Relaxed structures from a DFT study of C on Si's site next to F on C's site in SiC (P63mc)

They can include metastable forms and reference structures, such as a clean host or a free molecule. Learned potentials proposed many of the starting structures, and made any amorphous part.

A periodic cell (C200FSi199, charge +2, net moment 1 μB), relaxed in HSE06:
400
Lattice="15.3642 0 0 -7.6821 13.3058 0 0 0 20.1129" pbc="T T T"
Si 0 0.005 0.001
Si 6.145 0.005 0.001
Si 9.218 0.005 -0.001
Si 12.291 0.005 -0.001
Si -1.535 2.661 0.002
Si 7.68 2.661 0.002
Si 10.755 2.662 0.001
C 0.003 0.009 1.895
C 3.073 0.002 1.887
C 6.142 0.009 1.895
C 9.217 0.008 1.889
C 12.293 0.008 1.889
C -1.529 2.664 1.898
C 1.539 2.659 1.883
C 4.607 2.659 1.883
C 7.674 2.664 1.898
C 10.755 2.665 1.892
C -3.072 5.325 1.888
C -0.004 5.328 1.883
C 3.073 5.331 1.91
C 6.149 5.328 1.883
C 9.218 5.325 1.888
C -4.609 7.986 1.885
C -1.537 7.988 1.883
C 1.529 7.999 1.875
C 4.616 7.999 1.875
C 7.683 7.988 1.883
C -6.145 10.647 1.885
C -3.074 10.647 1.885
C -0.003 10.654 1.885
C 3.073 10.655 1.884
C 6.149 10.654 1.885
Si 0.008 1.779 2.532
Si 3.073 1.77 2.513
Si 6.138 1.778 2.532
Si 9.216 1.78 2.52
Si 12.293 1.78 2.52
Si -1.542 4.437 2.514
Si 1.511 4.42 2.473
Si 4.635 4.42 2.473
Si 7.687 4.437 2.514
Si 10.755 4.438 2.514
Si -3.074 7.1 2.51
Si -0.005 7.106 2.502
Si 3.073 7.145 2.46
Si 6.15 7.106 2.502
Si 9.22 7.1 2.51
Si -4.609 9.76 2.512
Si -1.538 9.764 2.51
Si 1.533 9.777 2.506
Si 4.612 9.777 2.506
Si 7.683 9.764 2.51
Si -6.145 12.419 2.515
Si -3.073 12.419 2.515
Si -0.002 12.429 2.515
Si 3.073 12.431 2.514
Si 6.148 12.429 2.515
C 0.033 1.794 4.446
C 3.073 1.767 4.406
C 6.113 1.794 4.446
C 9.209 1.787 4.416
C 12.301 1.787 4.416
C -1.526 4.443 4.412
C 1.532 4.431 4.41
C 4.613 4.431 4.41
C 7.672 4.443 4.412
C 10.755 4.441 4.409
C -3.071 7.099 4.405
C 0.003 7.104 4.401
C 3.073 7.138 4.387
C 6.143 7.104 4.401
C 9.217 7.099 4.405
C -4.609 9.757 4.406
C -1.535 9.762 4.405
C 1.536 9.773 4.403
C 4.61 9.773 4.403
C 7.68 9.762 4.405
C -6.145 12.418 4.408
C -3.073 12.418 4.408
C -0.005 12.433 4.409
C 3.073 12.434 4.409
C 6.151 12.433 4.409
Si 3.073 5.344 4.575
Si 0.01 0.005 5.036
Si 6.136 0.005 5.036
Si 9.215 0.012 5.031
Si 12.295 0.012 5.031
Si -1.519 2.669 5.041
Si 7.665 2.669 5.041
Si 10.755 2.668 5.032
Si -3.072 5.327 5.025
Si -0.004 5.34 5.016
Si 6.15 5.34 5.016
Si 9.218 5.327 5.025
Si -4.609 7.985 5.026
Si -1.543 7.992 5.023
Si 1.517 8.01 5.011
Si 4.628 8.01 5.01
Si 7.688 7.992 5.023
Si -6.144 10.643 5.028
Si -3.074 10.643 5.028
Si -0.006 10.66 5.024
Si 3.073 10.664 5.025
Si 6.152 10.66 5.024
Si -4.609 13.291 5.031
Si 1.589 2.657 5.085
Si 4.557 2.657 5.085
C 0.011 0.006 6.919
C 6.135 0.006 6.919
C 9.212 0.016 6.917
C 12.297 0.016 6.917
C -1.48 2.673 6.925
C 7.626 2.673 6.925
C 10.755 2.669 6.918
C -3.061 5.319 6.912
C 0.051 5.321 6.905
C 6.095 5.321 6.905
C 9.207 5.319 6.912
C -1.531 7.981 6.911
C 1.539 8.016 6.901
C 4.606 8.016 6.901
C 7.676 7.981 6.911
C 10.755 7.976 6.912
C -3.071 10.635 6.914
C 9.217 10.635 6.914
C -0.002 10.66 6.911
C 3.073 10.664 6.912
C 6.148 10.66 6.91
C -4.609 13.279 6.915
C 1.728 2.694 7.013
C 4.418 2.694 7.013
F 3.072 5.686 7.018
Si 10.755 0.895 7.547
Si 9.199 3.547 7.549
Si 12.311 3.547 7.549
Si -1.54 6.213 7.549
Si 7.685 6.213 7.549
Si 10.755 6.206 7.546
Si -3.076 8.865 7.545
Si -0.021 8.902 7.546
Si 6.166 8.902 7.546
Si 9.221 8.865 7.545
Si -4.609 11.512 7.547
Si -1.545 11.534 7.548
Si 1.532 11.55 7.546
Si 4.613 11.55 7.546
Si 7.691 11.534 7.548
Si 1.56 0.86 7.564
Si 4.586 0.86 7.564
Si 7.668 0.892 7.55
Si 13.842 0.892 7.55
Si 0.082 3.543 7.574
Si 6.064 3.543 7.574
Si 1.398 6.338 7.6
Si 4.748 6.338 7.601
Si 3.073 8.91 7.552
C 3.073 3.074 7.701
C 3.073 3.442 9.22
C 1.534 0.855 9.441
C 4.612 0.855 9.441
C 7.678 0.883 9.438
C 10.755 0.886 9.436
C 13.832 0.884 9.438
C 0.01 3.543 9.446
C 6.136 3.543 9.446
C 9.214 3.544 9.436
C 12.296 3.544 9.436
C -1.531 6.203 9.433
C 1.538 6.206 9.415
C 4.607 6.206 9.415
C 7.676 6.203 9.433
C 10.755 6.202 9.434
C -3.071 8.861 9.434
C 0.003 8.866 9.432
C 3.073 8.874 9.434
C 6.143 8.866 9.432
C 9.217 8.861 9.434
C -4.609 11.516 9.437
C -1.535 11.52 9.436
C 1.535 11.532 9.435
C 4.61 11.532 9.435
C 7.681 11.52 9.436
Si 1.539 2.627 10.036
Si 4.607 2.627 10.036
Si 3.073 5.259 9.967
Si 9.218 0.001 10.061
Si 12.291 0.001 10.061
Si 7.682 2.654 10.061
Si 10.755 2.658 10.059
Si 13.828 2.655 10.061
Si -0.009 5.308 10.068
Si 6.155 5.308 10.068
Si 9.22 5.315 10.06
Si 12.29 5.316 10.06
Si -1.537 7.98 10.061
Si 1.54 7.996 10.067
Si 4.605 7.996 10.067
Si 7.683 7.98 10.061
Si 10.755 7.976 10.06
Si -3.072 10.634 10.061
Si 0.001 10.644 10.062
Si 6.144 10.644 10.062
Si 9.218 10.634 10.061
Si 3.073 10.655 10.062
Si -4.609 13.284 10.069
Si -1.532 13.29 10.064
Si 7.678 13.29 10.064
C -1.534 2.657 11.941
C 1.547 2.652 11.92
C 4.599 2.652 11.92
C 7.679 2.657 11.941
C 10.755 2.659 11.942
C -3.072 5.319 11.941
C 0.004 5.319 11.939
C 3.073 5.286 11.872
C 6.142 5.319 11.939
C 9.217 5.319 11.941
C -1.535 7.978 11.941
C 1.537 7.974 11.937
C 4.608 7.974 11.937
C 7.681 7.978 11.941
C 10.755 7.978 11.942
C -3.072 10.637 11.944
C 0.002 10.638 11.943
C 3.073 10.641 11.942
C 6.144 10.638 11.943
C 9.218 10.637 11.944
C -4.609 13.293 11.947
C -1.536 13.297 11.945
C 1.536 13.303 11.943
C 4.609 13.303 11.943
C 7.681 13.297 11.945
Si 3.073 7.074 12.545
Si 0.002 1.767 12.565
Si 3.073 1.761 12.568
Si 6.143 1.767 12.565
Si 9.219 1.771 12.574
Si 12.291 1.771 12.574
Si -1.538 4.43 12.573
Si 1.539 4.421 12.554
Si 4.607 4.421 12.554
Si 7.683 4.43 12.573
Si 10.755 4.431 12.573
Si -3.074 7.092 12.574
Si -0.002 7.092 12.573
Si 6.148 7.092 12.573
Si 9.219 7.092 12.574
Si -4.609 9.752 12.575
Si -1.536 9.753 12.574
Si 1.538 9.755 12.573
Si 4.607 9.755 12.573
Si 7.681 9.753 12.574
Si -6.147 12.409 12.576
Si -3.072 12.41 12.576
Si 0.002 12.414 12.575
Si 3.073 12.418 12.575
Si 6.144 12.414 12.575
C 1.54 4.43 14.448
C 4.606 4.43 14.448
C 3.073 7.082 14.441
C 0.003 1.772 14.456
C 3.073 1.769 14.458
C 6.143 1.772 14.457
C 9.218 1.772 14.463
C 12.292 1.772 14.463
C -1.535 4.433 14.461
C 7.681 4.433 14.461
C 10.755 4.433 14.463
C -3.073 7.093 14.463
C 0 7.093 14.459
C 6.145 7.093 14.459
C 9.218 7.093 14.463
C -4.609 9.754 14.464
C -1.536 9.754 14.463
C 1.538 9.752 14.461
C 4.608 9.752 14.461
C 7.681 9.754 14.463
C -6.146 12.414 14.465
C -3.072 12.414 14.465
C 0.001 12.416 14.464
C 3.073 12.417 14.464
C 6.144 12.416 14.464
Si -1.535 2.658 15.082
Si 1.538 2.657 15.079
Si 4.608 2.657 15.079
Si 7.681 2.658 15.082
Si 10.755 2.66 15.086
Si -3.073 5.32 15.085
Si 0.002 5.318 15.078
Si 3.073 5.315 15.076
Si 6.144 5.318 15.078
Si 9.218 5.32 15.085
Si -1.537 7.981 15.083
Si 1.538 7.977 15.076
Si 4.607 7.977 15.076
Si 7.682 7.981 15.083
Si 10.755 7.981 15.085
Si -3.073 10.641 15.086
Si 0 10.642 15.084
Si 3.073 10.643 15.084
Si 6.145 10.642 15.084
Si 9.218 10.641 15.086
Si -7.682 13.303 15.083
Si -4.609 13.301 15.084
Si -1.537 13.303 15.083
Si 1.536 13.304 15.086
Si 4.609 13.304 15.086
C 0 0.001 16.97
C 3.073 -0.001 16.97
C 6.146 0.001 16.97
C 9.218 0.001 16.972
C 12.291 0.001 16.972
C -1.536 2.66 16.969
C 1.537 2.661 16.968
C 4.609 2.661 16.968
C 7.681 2.66 16.969
C 10.755 2.661 16.973
C -3.073 5.32 16.971
C 0.002 5.321 16.967
C 3.073 5.321 16.965
C 6.144 5.321 16.967
C 9.218 5.32 16.971
C -4.609 7.982 16.971
C -1.536 7.982 16.969
C 1.538 7.981 16.964
C 4.607 7.981 16.964
C 7.682 7.982 16.969
C -6.146 10.644 16.971
C -3.072 10.644 16.972
C 0 10.645 16.97
C 3.073 10.646 16.969
C 6.145 10.645 16.97
Si 1.536 0.886 17.595
Si 4.609 0.886 17.595
Si 7.682 0.887 17.599
Si 10.755 0.888 17.6
Si 13.828 0.887 17.599
Si 0 3.547 17.594
Si 3.073 3.548 17.593
Si 6.146 3.547 17.594
Si 9.218 3.547 17.6
Si 12.292 3.547 17.6
Si -1.537 6.209 17.594
Si 1.537 6.209 17.591
Si 4.609 6.209 17.591
Si 7.682 6.209 17.594
Si 10.755 6.208 17.598
Si -3.073 8.87 17.597
Si -0.001 8.871 17.592
Si 3.073 8.872 17.591
Si 6.146 8.871 17.592
Si 9.219 8.87 17.597
Si -4.609 11.531 17.598
Si -1.537 11.533 17.598
Si 1.536 11.533 17.597
Si 4.609 11.533 17.597
Si 7.682 11.533 17.598
C 1.537 0.888 19.49
C 4.608 0.888 19.49
C 7.681 0.89 19.494
C 10.755 0.89 19.494
C 13.829 0.89 19.494
C 0.001 3.55 19.491
C 6.145 3.55 19.491
C 9.217 3.548 19.496
C 12.293 3.548 19.496
C 3.073 3.552 19.493
C -1.537 6.211 19.489
C 1.537 6.213 19.492
C 4.609 6.213 19.491
C 7.682 6.211 19.489
C 10.755 6.21 19.492
C -3.073 8.872 19.49
C -0.002 8.875 19.486
C 3.073 8.876 19.486
C 6.148 8.875 19.486
C 9.219 8.872 19.49
C -4.609 11.533 19.491
C -1.538 11.537 19.493
C 1.536 11.536 19.491
C 4.61 11.536 19.491
C 7.683 11.537 19.493
Si 3.073 0 20.109
Si 1.535 2.659 20.102
Si 4.611 2.659 20.102
Si -3.073 5.323 20.11
Si -0.004 5.324 20.1
Si 3.073 5.326 20.098
Si 6.149 5.324 20.1
Si 9.219 5.323 20.11
Si -4.609 7.985 20.109
Si -1.538 7.987 20.105
Si 1.533 7.993 20.095
Si 4.613 7.993 20.095
Si 7.684 7.987 20.105
Si -6.145 10.647 20.109
Si -3.073 10.647 20.109
Si -0.001 10.651 20.107
Si 3.073 10.652 20.106
Si 6.147 10.651 20.107

A periodic cell (C200FSi199, charge +1), relaxed in HSE06:
400
Lattice="15.3642 0 0 -7.6821 13.3058 0 0 0 20.1129" pbc="T T T"
Si 7.681 2.664 -0.001
Si 10.753 2.665 -0.002
Si -3.076 5.329 0.004
Si -0.002 5.327 0.001
Si 3.072 5.326 0
Si 6.145 5.328 0.002
Si 9.217 5.325 0
Si -4.612 7.988 0
Si -1.541 7.985 0.006
Si 1.534 7.985 0.002
Si 4.61 7.984 0.002
Si -3.077 10.646 -0.001
Si -0.003 10.646 0
C -0.008 0.013 1.876
C 3.074 0.011 1.879
C 6.142 0.004 1.886
C 9.215 0.003 1.885
C 12.287 0.006 1.882
C -1.542 2.672 1.884
C 1.535 2.67 1.883
C 4.609 2.669 1.885
C 7.68 2.665 1.886
C 10.752 2.666 1.886
C -3.079 5.335 1.896
C -0.004 5.33 1.889
C 3.072 5.329 1.888
C 6.147 5.332 1.894
C 9.216 5.328 1.889
C -1.547 7.987 1.899
C 1.533 7.986 1.891
C 4.613 7.985 1.894
C 7.682 7.984 1.881
C 10.747 7.993 1.895
C -3.082 10.648 1.895
C -0.006 10.648 1.888
C 3.068 10.648 1.884
C 6.137 10.65 1.878
C 9.21 10.654 1.889
Si -0.005 1.79 2.505
Si 3.072 1.788 2.509
Si 6.144 1.78 2.513
Si 9.216 1.777 2.514
Si 12.288 1.781 2.511
Si -1.542 4.447 2.516
Si 1.534 4.445 2.515
Si 4.61 4.444 2.516
Si 7.681 4.438 2.517
Si 10.752 4.439 2.517
Si -3.088 7.108 2.537
Si -0.006 7.103 2.521
Si 3.073 7.102 2.519
Si 6.154 7.104 2.531
Si 9.214 7.099 2.518
Si -4.616 9.761 2.511
Si -1.541 9.761 2.519
Si 1.531 9.761 2.513
Si 4.601 9.76 2.509
Si 7.663 9.752 2.486
Si -6.15 12.446 2.481
Si -3.075 12.426 2.511
Si -0.003 12.422 2.513
Si 3.068 12.422 2.51
Si 6.139 12.426 2.502
C -0.005 1.795 4.399
C 3.073 1.788 4.403
C 6.144 1.778 4.406
C 9.217 1.776 4.407
C 12.29 1.78 4.404
C 1.535 4.448 4.408
C 4.613 4.449 4.408
C 7.682 4.437 4.409
C 10.752 4.438 4.409
C -1.545 4.452 4.409
C -3.109 7.122 4.449
C -0.012 7.108 4.416
C 3.079 7.106 4.414
C 6.173 7.116 4.443
C 9.215 7.096 4.411
C -4.642 9.776 4.444
C -1.55 9.764 4.412
C 1.53 9.761 4.406
C 4.603 9.761 4.403
C 7.663 9.757 4.387
C -3.079 12.425 4.408
C -0.004 12.421 4.406
C 3.07 12.421 4.404
C 6.142 12.427 4.399
C -6.154 12.455 4.386
Si 9.174 10.681 4.811
Si -0.017 0.03 5.004
Si 3.08 0.021 5.016
Si 6.147 0.006 5.027
Si 9.216 0.002 5.027
Si 12.283 0.007 5.022
Si -1.545 2.678 5.023
Si 1.536 2.676 5.025
Si 4.614 2.674 5.026
Si 7.682 2.662 5.029
Si 10.752 2.663 5.028
Si -0.005 5.333 5.031
Si 3.075 5.332 5.031
Si 6.154 5.329 5.036
Si 9.217 5.317 5.032
Si 12.279 5.332 5.038
Si -1.555 7.993 5.043
Si 1.534 7.989 5.031
Si 4.621 7.99 5.037
Si -0.005 10.648 5.028
Si 3.065 10.648 5.024
Si -3.077 10.657 5.032
Si 6.125 10.653 5.008
Si 7.726 7.994 5.079
Si 10.701 7.996 5.094
F 8.827 10.804 6.597
C -0.004 0.03 6.895
C 3.081 0.04 6.901
C 6.149 -0.001 6.914
C 12.291 0 6.91
C -1.539 2.675 6.91
C 1.538 2.672 6.912
C 4.619 2.681 6.912
C 7.684 2.657 6.915
C 10.757 2.657 6.914
C -0.003 5.332 6.917
C 3.079 5.333 6.916
C 6.16 5.333 6.919
C 9.221 5.303 6.916
C 12.283 5.329 6.92
C -1.581 7.989 6.927
C 1.538 7.987 6.917
C 4.659 7.991 6.921
C -3.05 10.636 6.912
C 0.008 10.642 6.914
C 3.071 10.641 6.91
C 6.13 10.645 6.899
C 1.538 13.302 6.914
C 7.875 8.029 7.011
C 10.572 8.018 7.02
Si 1.541 0.906 7.544
Si 4.631 0.913 7.545
Si 7.687 0.885 7.544
Si 10.752 0.886 7.543
Si 13.81 0.912 7.541
Si 9.22 3.536 7.546
Si 0 3.559 7.544
Si 3.079 3.559 7.544
Si 6.157 3.556 7.547
Si 12.285 3.552 7.547
Si -1.546 6.212 7.549
Si 1.538 6.214 7.545
Si 4.623 6.212 7.547
Si -0.013 8.87 7.548
Si 3.09 8.869 7.546
Si 1.539 11.528 7.544
Si 4.588 11.533 7.543
Si 7.513 11.636 7.547
Si 7.71 6.198 7.561
Si 10.735 6.193 7.564
Si -3.14 8.87 7.569
Si 6.219 8.871 7.563
Si -1.514 11.531 7.551
Si -4.384 11.664 7.627
C 9.229 8.414 7.703
C 9.228 8.766 9.224
C 1.544 0.884 9.429
C 4.613 0.886 9.434
C 7.685 0.88 9.435
C 10.759 0.879 9.434
C 13.834 0.88 9.429
C 0.003 3.545 9.434
C 3.077 3.547 9.434
C 6.149 3.54 9.437
C 9.222 3.535 9.437
C 12.296 3.537 9.436
C -1.536 6.204 9.439
C 1.539 6.207 9.436
C 4.615 6.205 9.437
C 7.684 6.182 9.441
C 10.762 6.178 9.443
C -3.074 8.867 9.447
C 0.001 8.867 9.437
C 3.079 8.867 9.435
C 6.157 8.864 9.44
C -4.583 11.531 9.447
C -1.528 11.526 9.438
C 1.542 11.526 9.435
C 4.616 11.525 9.431
C 7.697 11.517 9.377
Si 0.011 0 10.046
Si 7.692 7.954 10.031
Si 10.758 7.953 10.034
Si 9.234 10.585 9.953
Si 3.081 0.009 10.069
Si -1.531 2.657 10.058
Si 1.541 2.664 10.056
Si 4.612 2.661 10.06
Si 7.685 2.653 10.06
Si 10.759 2.652 10.059
Si 0.003 5.321 10.058
Si 3.076 5.321 10.058
Si 6.146 5.31 10.061
Si 9.222 5.304 10.066
Si 12.299 5.307 10.063
Si -1.533 7.977 10.059
Si 1.54 7.98 10.057
Si 4.613 7.977 10.056
Si -3.049 10.632 10.077
Si 0.009 10.638 10.062
Si 3.076 10.639 10.059
Si 6.146 10.63 10.052
Si -1.532 13.302 10.06
Si 1.54 13.3 10.058
Si 4.612 13.301 10.057
C -1.532 2.654 11.941
C 1.54 2.656 11.94
C 4.611 2.656 11.944
C 7.684 2.654 11.944
C 10.758 2.654 11.944
C -3.069 5.313 11.945
C 0.003 5.318 11.943
C 3.076 5.319 11.942
C 6.148 5.315 11.944
C 9.221 5.311 11.947
C -1.534 7.979 11.943
C 1.54 7.98 11.942
C 4.615 7.98 11.939
C 7.695 7.977 11.92
C 10.749 7.976 11.922
C -3.067 10.638 11.95
C 0.004 10.64 11.945
C 3.077 10.641 11.941
C 6.154 10.641 11.93
C 9.221 10.611 11.87
C -4.606 13.3 11.943
C -1.534 13.301 11.943
C 1.539 13.301 11.943
C 4.613 13.3 11.939
C 7.687 13.292 11.925
Si 7.69 9.746 12.55
Si -6.142 12.396 12.541
Si 0.005 1.767 12.566
Si 3.074 1.771 12.574
Si 6.148 1.77 12.574
Si 9.221 1.769 12.574
Si 12.294 1.769 12.572
Si -1.532 4.43 12.574
Si 1.539 4.432 12.572
Si 4.611 4.431 12.574
Si 7.684 4.428 12.575
Si 10.759 4.427 12.575
Si -3.072 7.09 12.564
Si 0.003 7.092 12.573
Si 3.076 7.093 12.572
Si 6.152 7.091 12.562
Si 9.222 7.087 12.566
Si -4.609 9.745 12.553
Si -1.53 9.75 12.577
Si 1.54 9.753 12.574
Si 4.614 9.753 12.567
Si -3.068 12.414 12.574
Si 0.003 12.414 12.574
Si 3.075 12.415 12.572
Si 6.148 12.413 12.565
C -4.611 9.753 14.448
C 7.686 9.754 14.446
C -6.144 12.406 14.44
C 0.003 1.768 14.457
C 3.074 1.771 14.462
C 6.147 1.771 14.465
C 9.22 1.771 14.464
C 12.293 1.771 14.462
C -1.534 4.432 14.464
C 1.538 4.433 14.463
C 4.61 4.433 14.464
C 7.683 4.431 14.465
C 10.757 4.431 14.465
C -3.074 7.094 14.457
C 0.001 7.094 14.464
C 3.075 7.095 14.462
C 6.15 7.095 14.455
C 9.22 7.092 14.457
C -1.534 9.754 14.465
C 1.539 9.755 14.464
C 4.613 9.756 14.458
C -3.071 12.415 14.462
C 0.001 12.416 14.464
C 3.075 12.416 14.462
C 6.148 12.415 14.455
Si -1.534 2.658 15.082
Si 1.537 2.659 15.082
Si 4.61 2.659 15.085
Si 7.683 2.658 15.086
Si 10.757 2.658 15.085
Si -3.072 5.32 15.084
Si 0.001 5.32 15.086
Si 3.074 5.321 15.085
Si 6.147 5.32 15.083
Si 9.22 5.319 15.084
Si -1.536 7.98 15.084
Si 1.538 7.981 15.086
Si 4.612 7.981 15.08
Si 7.685 7.981 15.077
Si 10.755 7.981 15.079
Si -3.073 10.64 15.08
Si 0.002 10.642 15.087
Si 3.075 10.642 15.083
Si 6.15 10.641 15.076
Si 9.22 10.638 15.075
Si -7.679 13.299 15.074
Si -4.61 13.3 15.076
Si -1.535 13.303 15.085
Si 1.538 13.303 15.085
Si 4.611 13.303 15.081
C 9.218 -0.001 16.971
C 12.292 -0.001 16.967
C -1.536 2.662 16.969
C 1.536 2.662 16.968
C 4.609 2.662 16.97
C 7.682 2.661 16.972
C 10.755 2.661 16.971
C -3.073 5.324 16.971
C 0 5.323 16.972
C 3.073 5.323 16.971
C 6.145 5.323 16.969
C 9.219 5.323 16.97
C -4.61 7.984 16.967
C -1.538 7.983 16.972
C 1.536 7.983 16.973
C 4.61 7.983 16.968
C 7.683 7.984 16.966
C -6.146 10.644 16.963
C -3.075 10.643 16.968
C -0.001 10.643 16.973
C 3.073 10.643 16.969
C 6.147 10.644 16.964
C -7.681 13.304 16.962
C -4.611 13.304 16.964
C -1.537 13.304 16.971
Si 1.536 0.888 17.593
Si 4.608 0.887 17.595
Si 7.682 0.887 17.599
Si 10.755 0.887 17.597
Si 13.828 0.888 17.592
Si -0.001 3.55 17.598
Si 3.072 3.549 17.598
Si 6.146 3.55 17.599
Si 9.218 3.549 17.599
Si 12.291 3.55 17.599
Si -1.537 6.21 17.601
Si 1.536 6.21 17.6
Si 4.609 6.21 17.599
Si 7.682 6.209 17.596
Si 10.755 6.211 17.599
Si -3.074 8.87 17.599
Si -0.001 8.869 17.602
Si 3.073 8.869 17.599
Si 6.145 8.87 17.594
Si 9.218 8.87 17.594
Si -4.61 11.531 17.593
Si -1.538 11.53 17.598
Si 1.536 11.531 17.599
Si 4.609 11.531 17.593
Si 7.682 11.532 17.591
C 1.535 0.891 19.486
C 4.609 0.891 19.488
C 7.68 0.889 19.492
C 10.752 0.89 19.49
C 13.824 0.892 19.486
C -0.002 3.553 19.491
C 3.072 3.552 19.491
C 6.145 3.553 19.493
C 9.217 3.551 19.492
C 12.289 3.555 19.493
C -1.539 6.213 19.495
C 1.535 6.212 19.493
C 4.609 6.212 19.493
C 7.681 6.211 19.489
C 10.753 6.215 19.494
C -3.076 8.873 19.494
C -0.004 8.871 19.496
C 3.073 8.871 19.494
C 6.144 8.872 19.488
C 9.216 8.874 19.49
C -4.612 11.535 19.489
C -1.541 11.533 19.493
C 1.533 11.533 19.492
C 4.606 11.534 19.487
C 7.679 11.536 19.487
Si -0.005 0.007 20.1
Si 3.073 0.007 20.102
Si 6.143 0.003 20.11
Si 9.216 0.002 20.11
Si 12.288 0.004 20.106
Si -1.54 2.667 20.109
Si 1.535 2.667 20.108
Si 4.609 2.666 20.11
Si 7.68 7.983 20.105
Si -6.149 10.649 20.102
Si 3.07 10.646 20.109
Si 6.141 10.648 20.102
